Relaxed surfaces of Sr2F5 (R3m)

Miller indices refer to the conventional cell with roughly a = 4.2 Å, c = 20.4 Å. A slab's termination, or an adsorbate's site, needn't be the most stable one. Unless it was free, the lattice is the bulk crystal's, which may come from another functional.

A (0001) slab (10 F and 4 Sr atoms, net moment 2 μB), relaxed in r2SCAN with the first 6 atoms held:
14
Lattice="4.2774 0 0 -2.1387 3.7043 0 0 0 26.3339" pbc="T T F"
F 2.139 1.235 10.973
Sr 0 2.47 11.444
F 0 0 12.331
F 0 2.47 14.003
Sr 0 0 14.81
F 2.139 1.235 15.263
F 0 0 7.614
Sr 2.139 1.235 8.573
F 0 2.47 8.896
F 0 0 9.702
F 0 2.47 16.565
F 0 0 17.36
Sr 2.139 1.235 17.675
F 0 2.47 18.642
